Relaxed point defects in Mg2PbO4 (P4122)

Each is one defect in a periodic cell, named by the atoms that it adds and removes. Nearby atoms may have rearranged, and its site needn't be the most stable one. Unless it was free, the lattice is the bulk crystal's, which may come from another functional.

One interstitial O atom (Mg32O65Pb16, charge -1, atomic moments summing to 0.9 μB), loosely relaxed in r2SCAN:
113
Lattice="-12.4627 0 0 0 -12.4627 0 -6.2314 -6.2314 8.8258" pbc="T T T"
Mg -6.166 -11.059 0.048
Pb -3.138 -4.876 0
Pb -9.358 -4.835 0.018
Mg -6.248 -4.799 0.017
Mg -0.007 -4.85 0.003
O -4.72 -3.277 0.001
O -1.541 -3.308 0.025
O -7.778 -3.217 0.016
O -1.5 -12.526 0.122
O -7.761 -12.343 0.115
Pb -9.456 -11.044 0.054
O -6.657 -9.075 0.08
O -7.736 -6.169 0.149
O -1.513 -6.244 0.113
O -8.807 -9.023 0.177
Mg -10.796 -7.882 1.048
Mg -4.826 -7.856 1.06
Mg -10.927 -1.587 1.114
Mg -4.682 -1.581 1.116
O -12.5 -10.996 2.107
O -6.282 -10.923 2.129
Pb -7.663 -9.248 2.131
O -12.488 -4.749 2.102
O -6.263 -4.683 2.115
O -9.224 -13.953 2.214
O -2.986 -14.018 2.227
Mg -13.889 -12.486 2.23
Mg -7.671 -12.402 2.239
O -2.966 -10.985 2.186
O -9.219 -10.93 2.234
Pb -13.877 -9.36 2.171
O -3.002 -7.781 2.198
Mg -13.869 -6.27 2.2
O -9.214 -4.659 2.217
O -2.984 -4.74 2.197
Pb -13.885 -3.148 2.222
Pb -7.658 -3.075 2.205
O -12.497 -13.999 2.327
O -6.269 -13.93 2.31
O -12.457 -7.771 2.289
O -9.229 -7.63 2.336
Mg -7.66 -6.181 2.274
O -6.258 -7.658 2.428
Mg -10.923 -10.893 3.325
Mg -4.679 -10.9 3.299
Mg -10.913 -4.688 3.332
Mg -4.687 -4.688 3.324
O -13.983 -12.497 4.306
O -7.756 -12.478 4.318
O -13.975 -6.265 4.299
O -14.007 -15.467 4.408
O -10.947 -15.438 4.434
O -7.767 -15.415 4.401
O -4.734 -15.44 4.423
Mg -12.477 -13.896 4.409
Pb -9.363 -13.866 4.423
Mg -6.25 -13.869 4.417
Pb -3.135 -13.882 4.425
O -13.998 -9.215 4.387
O -7.775 -9.192 4.399
O -4.711 -9.216 4.433
Mg -12.468 -7.67 4.398
Pb -3.132 -7.654 4.383
Mg -6.257 -7.644 4.443
O -7.745 -6.223 4.362
O -10.977 -12.481 4.515
O -4.743 -12.478 4.512
O -10.965 -9.207 4.451
Pb -9.349 -7.631 4.456
O -10.989 -6.258 4.547
O -4.723 -6.256 4.542
Mg -14.039 -10.911 5.51
Mg -7.805 -10.889 5.504
Mg -14.048 -4.697 5.54
Mg -7.815 -4.648 5.521
O -12.459 -13.951 6.455
O -6.243 -13.966 6.5
O -6.223 -7.762 6.521
O -12.474 -7.733 6.52
Pb -4.855 -15.579 6.635
O -15.746 -13.974 6.579
O -9.507 -13.976 6.604
Mg -11.077 -12.458 6.607
Mg -4.831 -12.472 6.615
O -15.732 -10.945 6.638
O -9.513 -10.938 6.635
Pb -4.823 -9.361 6.619
Pb -11.085 -9.347 6.634
O -15.732 -7.759 6.601
O -9.509 -7.768 6.645
Mg -11.079 -6.228 6.613
Mg -4.826 -6.243 6.609
O -9.516 -4.74 6.606
Pb -11.081 -15.568 6.65
O -12.471 -10.955 6.739
O -6.226 -10.961 6.733
O -6.234 -4.76 6.701
O -15.749 -4.716 6.66
O -12.462 -17.191 6.756
Mg -7.811 -14.061 7.731
Mg -7.794 -7.857 7.726
Mg -14.049 -7.738 7.736
Mg -14.002 -14.023 7.771
O -17.189 -12.468 8.713
O -11.002 -12.46 8.707
O -17.223 -6.257 8.712
O -10.961 -6.245 8.72
Pb -9.304 -17.36 8.791
Mg -6.283 -17.334 8.805
O -17.443 -15.793 8.794
O -7.755 -15.782 8.812
O -10.674 -15.742 8.79
O -17.184 -9.511 8.821

One interstitial Mg atom (Mg33O64Pb16, charge +2), loosely relaxed in r2SCAN:
113
Lattice="-12.4627 0 0 0 -12.4627 0 -6.2314 -6.2314 8.8258" pbc="T T T"
Mg -0.003 -11.058 0.002
Mg -6.232 -11.033 0.001
Pb -3.095 -11.039 0.042
O -4.758 -9.331 0.021
O -7.711 -6.335 0.02
Mg -6.235 -4.777 0
Pb -3.107 -4.829 0.026
Mg -0.002 -4.828 0.002
O -7.763 -3.299 0
O -4.705 -3.299 0
O -1.515 -3.274 0.028
O -7.747 -12.392 0.088
O -1.501 -12.44 0.128
O -1.541 -9.473 0.058
O -1.528 -6.239 0.134
Mg -10.869 -7.802 1.105
Mg -10.919 -1.561 1.076
Mg -4.681 -1.558 1.079
Mg -4.297 -7.81 1.346
O -12.443 -10.994 2.102
O -6.269 -10.936 2.076
O -6.198 -7.758 2.094
O -6.274 -4.757 2.07
O -12.462 -4.729 2.097
O -9.22 -14.003 2.193
O -2.974 -13.985 2.164
Mg -13.868 -12.474 2.204
Mg -7.671 -12.469 2.173
O -9.221 -10.945 2.161
O -2.962 -10.891 2.215
Pb -7.685 -9.385 2.246
O -9.16 -7.767 2.234
Mg -7.669 -6.234 2.216
O -9.192 -4.75 2.159
O -2.962 -4.732 2.207
Pb -13.857 -3.123 2.216
Pb -7.645 -3.126 2.203
O -12.482 -13.975 2.319
O -6.278 -13.966 2.272
Pb -13.765 -9.368 2.279
Mg -13.799 -6.236 2.253
O -12.391 -7.744 2.359
O -2.75 -7.733 2.367
Mg -10.887 -10.923 3.331
Mg -4.682 -10.874 3.301
Mg -10.891 -4.686 3.3
Mg -4.685 -4.69 3.291
Pb -3.218 -13.858 4.303
O -14.015 -12.502 4.319
O -7.791 -12.462 4.266
O -7.692 -6.27 4.277
O -14.026 -15.396 4.425
O -10.997 -15.428 4.419
O -7.813 -15.447 4.384
O -4.791 -15.442 4.358
Mg -12.516 -13.88 4.41
Pb -9.38 -13.868 4.379
Mg -6.292 -13.866 4.376
O -10.889 -9.216 4.444
O -7.706 -9.197 4.406
O -4.675 -9.164 4.402
Mg -12.406 -7.632 4.449
Pb -9.323 -7.635 4.445
Mg -6.185 -7.649 4.412
O -13.894 -6.226 4.36
O -11.008 -12.504 4.549
O -4.806 -12.458 4.465
O -13.909 -9.209 4.468
Pb -15.483 -7.626 4.522
O -4.686 -6.271 4.508
O -10.907 -6.231 4.561
Mg -14.016 -10.921 5.534
Mg -7.808 -10.917 5.527
Mg -7.813 -4.691 5.498
Mg -14.019 -4.643 5.528
Pb -4.942 -15.594 6.546
O -15.95 -13.964 6.459
O -6.313 -13.973 6.464
O -6.218 -7.745 6.504
O -15.74 -17.117 6.616
Pb -11.022 -15.615 6.579
O -9.541 -14 6.592
Mg -11.031 -12.465 6.61
Mg -4.902 -12.468 6.573
O -15.738 -10.962 6.622
Pb -11.058 -9.359 6.624
Pb -4.846 -9.359 6.611
O -9.481 -7.773 6.633
O -12.423 -7.734 6.551
Mg -4.835 -6.244 6.622
O -12.504 -13.988 6.732
O -9.507 -10.981 6.669
O -6.24 -10.964 6.734
O -15.726 -7.755 6.662
Mg -11.03 -6.238 6.654
O -6.257 -4.762 6.727
O -9.479 -4.71 6.67
O -12.432 -17.168 6.752
O -12.429 -10.99 6.758
Mg -14.402 -14.041 7.479
Mg -7.83 -14.032 7.721
Mg -14.018 -7.789 7.748
Mg -7.78 -7.793 7.75
O -10.951 -18.622 8.74
O -17.171 -12.47 8.694
O -17.198 -6.205 8.698
Pb -15.602 -17.268 8.792
O -17.161 -15.707 8.768
O -13.941 -15.562 8.806
Mg -12.464 -13.99 8.824
O -10.987 -12.565 8.807
Pb -15.592 -11.061 8.802
O -17.183 -9.505 8.799

One interstitial Pb atom (Mg32O64Pb17, charge +4), loosely relaxed in r2SCAN:
113
Lattice="-12.4627 0 0 0 -12.4627 0 -6.2314 -6.2314 8.8258" pbc="T T T"
Mg -0.033 -11.093 0.002
O -4.714 -9.546 0.014
O -10.826 -6.268 0.025
Mg -6.193 -4.813 0.023
O -7.688 -3.254 0.025
O -1.508 -3.303 0.03
O -7.686 -12.506 0.103
O -1.508 -12.486 0.102
O -7.87 -9.526 0.116
O -1.487 -6.223 0.115
Mg -4.727 -7.825 1.081
Mg -10.914 -1.578 1.139
Mg -4.645 -1.596 1.084
Mg -11.1 -6.656 2.04
O -12.485 -10.969 2.091
O -6.191 -11.049 2.083
Pb -13.884 -9.344 2.149
O -9.26 -7.695 2.14
O -12.348 -4.838 2.095
O -6.276 -4.791 2.074
O -2.919 -13.994 2.189
Mg -13.855 -12.481 2.157
Mg -7.597 -12.537 2.201
O -9.169 -10.997 2.196
O -2.915 -10.994 2.22
O -3.037 -7.762 2.2
Mg -13.992 -6.246 2.223
O -9.239 -4.757 2.164
O -2.948 -4.707 2.191
Pb -13.823 -3.17 2.204
O -9.174 -1.585 2.216
O -12.482 -13.993 2.35
O -6.195 -14.014 2.332
Pb -7.569 -9.498 2.32
O -6.328 -7.787 2.311
Mg -7.657 -6.245 2.256
Pb -7.593 -3.134 2.261
O -12.624 -7.707 2.381
Mg -10.891 -10.884 3.275
Mg -4.615 -10.943 3.289
Mg -4.665 -4.722 3.271
Mg -10.838 -4.464 3.41
O -10.95 -6.307 4.181
Pb -3.119 -13.924 4.319
O -7.679 -12.488 4.297
O -14.018 -9.125 4.347
O -7.785 -6.289 4.296
O -14.021 -6.214 4.324
O -7.728 -15.468 4.424
O -4.692 -15.469 4.376
O -13.982 -15.435 4.386
Mg -12.381 -13.878 4.397
Mg -6.211 -13.887 4.409
Pb -9.304 -13.846 4.437
O -10.941 -9.202 4.434
O -7.772 -9.239 4.444
O -4.734 -9.235 4.396
Mg -6.249 -7.655 4.408
Mg -12.541 -7.647 4.422
Pb -3.157 -7.614 4.385
O -10.905 -15.357 4.474
O -4.675 -12.522 4.522
O -10.902 -12.447 4.496
Pb -9.342 -7.692 4.502
O -4.782 -6.257 4.523
O -13.973 -12.538 4.632
Mg -14.087 -10.698 5.409
Mg -7.798 -10.955 5.55
Mg -14.031 -4.653 5.546
Mg -7.846 -4.714 5.532
O -12.299 -13.938 6.437
Pb -4.896 -15.73 6.501
O -6.134 -14.017 6.508
O -12.441 -7.761 6.469
O -6.268 -7.781 6.486
O -9.425 -13.995 6.622
Mg -10.932 -12.478 6.599
Mg -4.805 -12.474 6.562
O -9.514 -10.938 6.63
Pb -11.1 -9.402 6.616
Pb -4.871 -9.365 6.559
O -15.751 -7.816 6.605
O -9.542 -7.763 6.631
Mg -4.866 -6.304 6.621
O -15.754 -4.762 6.626
O -9.546 -4.762 6.604
O -12.438 -17.203 6.732
Pb -11.041 -15.576 6.672
O -15.665 -13.924 6.681
O -12.579 -11.068 6.728
O -15.688 -10.984 6.655
O -6.188 -11.023 6.748
Mg -11.068 -6.252 6.669
O -6.272 -4.818 6.741
Mg -13.822 -12.888 6.784
Mg -7.734 -14.056 7.74
Mg -14.01 -7.809 7.681
Mg -7.816 -7.826 7.737
O -17.057 -15.758 8.708
O -10.976 -12.454 8.707
O -17.238 -6.273 8.718
O -10.952 -6.254 8.721
Pb -15.578 -17.468 8.823
Mg -12.426 -17.326 8.822
Pb -9.345 -17.331 8.825
O -7.746 -15.776 8.807
Pb -15.58 -14.18 8.824
O -14.099 -12.5 8.796
Pb -9.348 -11.096 8.823
Mg -6.268 -11.046 8.798
Pb -15.579 -10.833 8.822
O -17.237 -9.485 8.795
O -10.953 -9.534 8.79

One interstitial Pb atom (Mg32O64Pb17, charge +2), loosely relaxed in r2SCAN:
113
Lattice="-12.4627 0 0 0 -12.4627 0 -6.2314 -6.2314 8.8258" pbc="T T T"
Mg -6.214 -11.061 0.019
O -4.709 -9.5 0.003
O -1.574 -9.47 0.007
Mg -6.212 -4.834 0.032
Mg -12.457 -4.738 0.003
O -4.688 -3.28 0.002
O -1.492 -3.292 0.043
O -7.702 -3.239 0.05
O -7.656 -12.529 0.118
O -1.516 -12.488 0.105
O -1.472 -6.263 0.093
O -7.75 -6.208 0.125
O -10.894 -6.08 0.084
Pb -11.944 -8.042 0.229
Mg -4.69 -7.818 1.122
Mg -10.907 -1.621 1.099
Mg -4.681 -1.573 1.109
O -12.505 -10.926 2.049
O -6.27 -10.965 2.087
O -6.286 -4.748 2.109
O -2.967 -14.011 2.211
Mg -13.889 -12.495 2.182
Mg -7.619 -12.474 2.219
O -9.204 -10.992 2.164
O -3.005 -10.999 2.186
Pb -7.7 -9.369 2.159
O -2.969 -7.781 2.241
Mg -10.785 -6.481 2.18
Mg -7.644 -6.263 2.219
O -12.39 -4.79 2.158
O -9.326 -4.77 2.223
O -2.937 -4.742 2.195
Pb -13.864 -3.141 2.23
O -9.215 -1.566 2.22
O -12.48 -13.998 2.322
O -6.254 -13.99 2.335
Pb -13.976 -9.417 2.291
O -6.279 -7.775 2.298
O -9.212 -7.708 2.3
Mg -13.941 -6.227 2.266
Pb -7.649 -3.134 2.266
O -12.515 -7.689 2.44
Mg -4.711 -10.923 3.291
Mg -10.903 -10.845 3.269
Mg -4.672 -4.729 3.261
Mg -10.899 -4.387 3.484
O -4.729 -15.46 4.313
O -13.989 -12.463 4.274
O -7.731 -12.49 4.32
O -13.967 -6.268 4.32
O -7.714 -6.268 4.316
O -10.917 -6.238 4.291
O -14.001 -15.435 4.404
O -7.818 -15.424 4.429
Mg -6.256 -13.9 4.41
Pb -3.124 -13.857 4.386
Mg -12.497 -13.82 4.434
Pb -9.395 -13.782 4.392
O -7.727 -9.252 4.384
O -13.977 -9.222 4.442
O -4.688 -9.227 4.407
Mg -6.221 -7.694 4.371
O -11.009 -15.271 4.505
O -4.755 -12.507 4.51
O -11.004 -12.401 4.511
O -10.922 -9.18 4.455
Mg -12.468 -7.666 4.466
Pb -9.267 -7.69 4.496
Pb -15.579 -7.638 4.452
O -4.741 -6.284 4.498
Mg -14.021 -10.93 5.527
Mg -7.783 -10.912 5.518
Mg -14.004 -4.689 5.497
Mg -7.833 -4.693 5.503
Pb -4.772 -15.784 6.411
O -6.208 -14.059 6.54
O -12.527 -13.927 6.533
O -6.243 -7.808 6.472
O -12.411 -7.713 6.496
O -15.693 -4.867 6.53
O -15.802 -14.054 6.595
O -9.613 -13.922 6.571
Mg -4.799 -12.479 6.552
Mg -11.106 -12.44 6.624
O -15.732 -11 6.61
O -9.484 -10.931 6.638
Pb -11.06 -9.357 6.637
Pb -4.839 -9.393 6.582
O -15.713 -7.829 6.616
O -9.5 -7.73 6.639
Mg -4.845 -6.331 6.603
Mg -11.041 -6.212 6.624
O -9.546 -4.68 6.59
Pb -11.136 -15.528 6.679
O -6.206 -11.021 6.75
O -6.247 -4.818 6.683
O -12.442 -4.739 6.712
O -12.471 -10.94 6.769
Mg -7.992 -14.021 7.576
Mg -13.986 -7.826 7.697
Mg -7.781 -7.829 7.732
Mg -14.1 -14.041 7.753
O -17.083 -16.098 8.6
O -10.947 -12.458 8.74
O -17.183 -6.36 8.673
O -10.953 -6.227 8.71
Pb -15.509 -17.471 8.762
Mg -6.208 -17.453 8.782
Pb -9.348 -17.309 8.787
O -13.999 -15.776 8.807
Pb -9.333 -11.079 8.817
Pb -15.493 -10.962 8.779
O -17.163 -9.503 8.781

One interstitial Pb atom (Mg32O64Pb17, charge +3, atomic moments summing to 0.9 μB), loosely relaxed in r2SCAN:
113
Lattice="-12.4627 0 0 0 -12.4627 0 -6.2314 -6.2314 8.8258" pbc="T T T"
Mg -6.208 -11.103 0.007
O -4.713 -9.542 0.018
O -10.876 -6.183 0.018
Mg -6.203 -4.808 0.023
O -1.509 -3.293 0.034
O -7.697 -3.238 0.032
O -7.686 -12.542 0.115
O -1.511 -12.485 0.107
O -7.805 -9.646 0.135
O -1.49 -6.217 0.113
Mg -4.727 -7.819 1.084
Mg -10.913 -1.586 1.141
Mg -4.654 -1.591 1.089
Mg -11.079 -6.647 2.022
O -6.185 -11.063 2.103
O -12.486 -10.973 2.093
Pb -13.869 -9.34 2.142
O -12.357 -4.825 2.104
O -6.268 -4.78 2.081
O -2.928 -13.988 2.197
Mg -13.858 -12.477 2.167
Mg -7.6 -12.538 2.209
O -9.179 -11.014 2.208
O -2.914 -10.985 2.216
O -3.026 -7.761 2.192
O -9.248 -7.69 2.232
Mg -13.985 -6.24 2.218
O -9.245 -4.748 2.184
O -2.952 -4.706 2.19
Pb -13.826 -3.166 2.211
O -9.182 -1.587 2.227
O -12.483 -13.986 2.35
O -6.201 -14.018 2.339
Pb -7.57 -9.509 2.32
O -6.324 -7.789 2.306
Mg -7.652 -6.24 2.252
Pb -7.603 -3.136 2.264
O -12.61 -7.697 2.373
Mg -10.892 -10.886 3.28
Mg -4.615 -10.941 3.294
Mg -4.666 -4.72 3.277
Mg -10.848 -4.464 3.421
O -10.963 -6.291 4.206
Pb -3.129 -13.911 4.335
O -7.687 -12.495 4.306
O -14.007 -9.123 4.338
O -7.761 -6.275 4.304
O -14.017 -6.215 4.317
O -7.738 -15.464 4.429
O -4.708 -15.477 4.375
O -13.974 -15.438 4.381
Mg -12.393 -13.873 4.401
Mg -6.213 -13.889 4.417
Pb -9.311 -13.849 4.443
O -10.95 -9.206 4.438
O -7.754 -9.246 4.445
O -4.723 -9.231 4.393
Mg -6.247 -7.657 4.403
Mg -12.53 -7.642 4.418
Pb -3.15 -7.617 4.38
O -10.916 -15.354 4.483
O -4.699 -12.508 4.515
O -10.906 -12.448 4.503
Pb -9.333 -7.68 4.485
O -4.773 -6.264 4.515
O -13.961 -12.522 4.611
Mg -14.076 -10.697 5.4
Mg -7.795 -10.951 5.543
Mg -14.03 -4.655 5.54
Mg -7.847 -4.712 5.529
O -12.315 -13.927 6.445
Pb -4.893 -15.741 6.503
O -6.139 -14.02 6.513
O -12.44 -7.754 6.469
O -6.261 -7.785 6.48
O -9.436 -13.994 6.629
O -15.676 -13.921 6.585
Mg -10.939 -12.471 6.602
Mg -4.81 -12.472 6.567
O -15.68 -10.978 6.639
O -9.509 -10.936 6.631
Pb -11.097 -9.397 6.608
Pb -4.86 -9.367 6.556
O -15.742 -7.819 6.594
O -9.534 -7.758 6.622
Mg -4.861 -6.306 6.613
O -15.744 -4.78 6.613
O -9.548 -4.752 6.607
O -12.439 -17.207 6.73
Pb -11.056 -15.572 6.679
O -12.568 -11.056 6.718
O -6.194 -11.012 6.741
Mg -11.065 -6.247 6.658
O -6.278 -4.834 6.722
Mg -13.845 -12.879 6.8
Mg -7.735 -14.051 7.737
Mg -14.011 -7.818 7.679
Mg -7.808 -7.82 7.731
O -17.119 -15.878 8.688
O -10.973 -12.447 8.708
O -17.237 -6.309 8.706
O -10.951 -6.254 8.716
Pb -15.578 -17.499 8.822
Pb -9.348 -17.327 8.823
Mg -6.252 -17.335 8.816
O -7.748 -15.774 8.804
Pb -15.58 -14.225 8.821
O -14.049 -12.416 8.804
Pb -9.347 -11.087 8.823
Mg -6.259 -11.039 8.798
Pb -15.578 -10.843 8.824
O -17.228 -9.468 8.789
O -10.953 -9.525 8.786

O in place of one Mg atom (Mg31O65Pb16, charge +2), loosely relaxed in r2SCAN:
112
Lattice="-12.4627 0 0 0 -12.4627 0 -6.2314 -6.2314 8.8258" pbc="T T T"
Mg -6.215 -11.034 0.002
O -10.964 -9.543 0.009
Mg -6.24 -4.811 -0.001
Mg -0.001 -4.837 0
O -1.53 -3.264 0.009
O -7.693 -12.458 0.089
O -1.441 -9.519 0.067
O -7.729 -6.213 0.097
O -1.525 -6.223 0.123
O -1.448 -12.406 0.176
Mg -10.875 -7.833 1.117
Mg -4.682 -7.772 1.131
Mg -10.917 -1.571 1.093
Mg -4.679 -1.562 1.086
O -9.03 -10.963 2.121
O -6.182 -10.949 2.084
O -12.482 -4.738 2.101
O -6.243 -4.738 2.086
O -9.214 -13.977 2.225
O -2.995 -14.004 2.216
Mg -13.972 -12.572 2.227
Mg -7.595 -12.458 2.182
O -2.865 -10.942 2.215
Pb -13.952 -9.264 2.222
Pb -7.619 -9.336 2.2
O -9.185 -7.737 2.219
O -2.996 -7.716 2.239
Mg -13.894 -6.212 2.216
Mg -7.653 -6.237 2.197
O -9.19 -4.689 2.188
O -2.983 -4.716 2.192
Pb -13.9 -3.158 2.198
Pb -7.616 -3.125 2.169
O -12.513 -14.001 2.313
O -6.242 -13.976 2.314
O -12.492 -7.762 2.312
O -6.245 -7.731 2.328
O -12.268 -11.231 2.468
O -11.226 -11.231 3.319
Mg -4.65 -10.892 3.336
Mg -4.682 -4.679 3.312
Mg -10.886 -4.65 3.282
O -11.226 -12.282 4.179
O -14.005 -12.514 4.304
O -7.763 -12.489 4.306
O -13.978 -6.245 4.304
O -7.73 -6.247 4.292
O -14.004 -15.457 4.401
O -7.717 -15.458 4.382
O -4.719 -15.442 4.427
O -10.943 -15.329 4.403
Mg -12.573 -13.971 4.391
Pb -9.257 -13.953 4.385
Mg -6.216 -13.892 4.403
Pb -3.161 -13.902 4.419
O -13.976 -9.21 4.385
O -7.735 -9.183 4.401
O -4.687 -9.193 4.428
Mg -6.234 -7.653 4.423
Mg -12.456 -7.595 4.436
Pb -9.334 -7.622 4.419
O -4.739 -12.484 4.52
O -10.962 -9.034 4.497
Pb -15.593 -7.618 4.462
O -10.946 -6.183 4.533
O -4.736 -6.242 4.534
Mg -14.033 -10.915 5.517
Mg -7.831 -10.874 5.501
Mg -14.029 -4.679 5.529
Mg -7.771 -4.681 5.487
O -12.406 -13.91 6.44
O -6.224 -13.983 6.497
O -9.523 -13.904 6.543
O -12.458 -7.694 6.528
O -6.215 -7.73 6.523
O -9.46 -17.103 6.63
Pb -11.056 -15.559 6.63
Pb -4.815 -15.575 6.629
O -15.725 -13.995 6.611
Mg -4.834 -12.463 6.62
O -9.541 -10.962 6.608
O -15.741 -10.946 6.627
Pb -4.845 -9.354 6.62
Pb -11.061 -9.307 6.624
O -15.731 -7.753 6.63
O -9.477 -7.698 6.642
Mg -11.035 -6.216 6.615
Mg -4.81 -6.242 6.619
O -15.73 -4.714 6.638
O -12.425 -17.16 6.724
Mg -11.055 -12.437 6.748
O -12.438 -10.961 6.711
O -6.242 -10.969 6.727
O -6.209 -4.729 6.697
Mg -14.009 -14.01 7.705
Mg -7.773 -13.998 7.718
Mg -14.027 -7.801 7.725
Mg -7.781 -7.781 7.738
Mg -6.209 -17.286 8.691
O -17.199 -12.474 8.72
O -10.959 -12.441 8.746
O -17.195 -6.203 8.733
O -10.926 -6.19 8.717
Pb -15.538 -17.292 8.821
Pb -9.324 -17.284 8.814
O -13.928 -15.708 8.802
O -10.868 -15.691 8.812
Pb -15.589 -11.075 8.82
Pb -9.349 -11.042 8.815
O -17.181 -9.51 8.813
O -13.983 -9.504 8.822
O -10.946 -9.495 8.805

O in place of one Mg atom (Mg31O65Pb16, charge -2), loosely relaxed in r2SCAN:
112
Lattice="-12.4627 0 0 0 -12.4627 0 -6.2314 -6.2314 8.8258" pbc="T T T"
Mg -6.236 -11.04 0.013
O -7.764 -9.509 0.041
O -10.789 -9.374 0.04
Mg -12.449 -4.773 0.002
Pb -9.326 -4.804 0.011
Mg -6.205 -4.793 0.011
Pb -3.095 -4.774 0.005
O -7.733 -3.246 0.026
O -1.493 -3.234 -0.001
Pb -9.443 -11.1 0.089
O -7.715 -6.194 0.128
O -1.488 -6.158 0.107
O -7.737 -12.432 0.152
O -1.946 -0.338 0.358
Mg -4.609 -7.805 1.087
Mg -10.87 -7.731 1.133
Mg -10.898 -1.585 1.127
Mg -4.582 -1.47 1.075
O -6.235 -10.968 2.127
Pb -13.776 -9.379 2.09
O -12.48 -4.69 2.097
O -6.228 -4.717 2.114
O -9.188 -13.991 2.246
Mg -7.621 -12.46 2.229
Mg -13.866 -12.419 2.232
O -2.95 -10.9 2.179
Pb -7.607 -9.349 2.2
O -9.17 -7.733 2.218
O -2.918 -7.735 2.193
Mg -13.866 -6.216 2.205
Mg -7.616 -6.233 2.208
O -9.191 -4.69 2.213
O -2.967 -4.695 2.205
Pb -13.884 -3.072 2.21
Pb -7.608 -3.098 2.224
O -12.47 -13.964 2.346
O -6.209 -13.966 2.334
O -12.487 -10.975 2.326
O -9.181 -10.943 2.27
O -12.451 -7.698 2.306
O -6.211 -7.735 2.298
O -3.045 -14.077 2.364
Mg -4.618 -10.931 3.285
Mg -10.921 -4.637 3.324
Mg -10.878 -10.884 3.371
Mg -4.658 -4.661 3.362
O -13.991 -12.504 4.342
O -7.724 -12.495 4.335
O -7.727 -6.262 4.266
O -13.956 -6.23 4.298
O -13.972 -15.448 4.436
O -10.964 -15.403 4.435
O -7.781 -15.439 4.417
Mg -12.473 -13.864 4.424
Pb -9.356 -13.871 4.433
Mg -6.217 -13.902 4.448
O -13.943 -9.192 4.364
O -10.918 -9.171 4.438
O -7.735 -9.2 4.391
O -4.679 -9.241 4.389
Pb -15.528 -7.686 4.351
Mg -12.465 -7.641 4.393
Pb -9.336 -7.629 4.405
Mg -6.191 -7.649 4.393
O -4.735 -15.462 4.541
Pb -15.58 -13.912 4.49
O -4.66 -6.294 4.494
O -10.958 -6.239 4.5
O -10.956 -12.474 4.554
O -4.723 -12.49 4.552
Mg -13.984 -10.882 5.478
Mg -7.765 -10.887 5.518
Mg -14.081 -4.679 5.533
Mg -7.947 -4.713 5.487
O -6.127 -4.84 6.303
O -6.13 -7.806 6.446
O -6.234 -13.964 6.547
O -12.478 -13.922 6.535
O -12.449 -7.716 6.501
O -9.526 -13.941 6.608
Mg -4.812 -12.467 6.638
Mg -11.042 -12.434 6.63
O -15.682 -10.954 6.632
O -9.478 -10.904 6.628
Pb -4.768 -9.381 6.585
Pb -11.035 -9.296 6.633
O -15.654 -7.806 6.55
O -9.473 -7.717 6.578
Mg -4.733 -6.303 6.641
Mg -11.095 -6.18 6.615
O -9.643 -4.652 6.555
O -15.766 -17.16 6.676
O -12.522 -17.168 6.731
Pb -11.123 -15.554 6.656
O -15.733 -13.968 6.665
O -6.191 -10.968 6.731
O -12.424 -10.92 6.737
Pb -4.857 -15.566 6.773
O -7.148 -5.435 7.254
Mg -7.844 -13.943 7.715
Mg -14.02 -7.755 7.741
Mg -7.69 -7.617 7.657
Mg -14.043 -14.032 7.771
O -17.025 -6.406 8.645
Pb -9.216 -17.296 8.747
O -17.174 -12.411 8.728
O -10.932 -12.414 8.722
O -10.986 -6.153 8.678
O -10.969 -15.719 8.809
O -7.946 -15.547 8.816
O -17.143 -9.507 8.808
O -10.927 -9.451 8.823
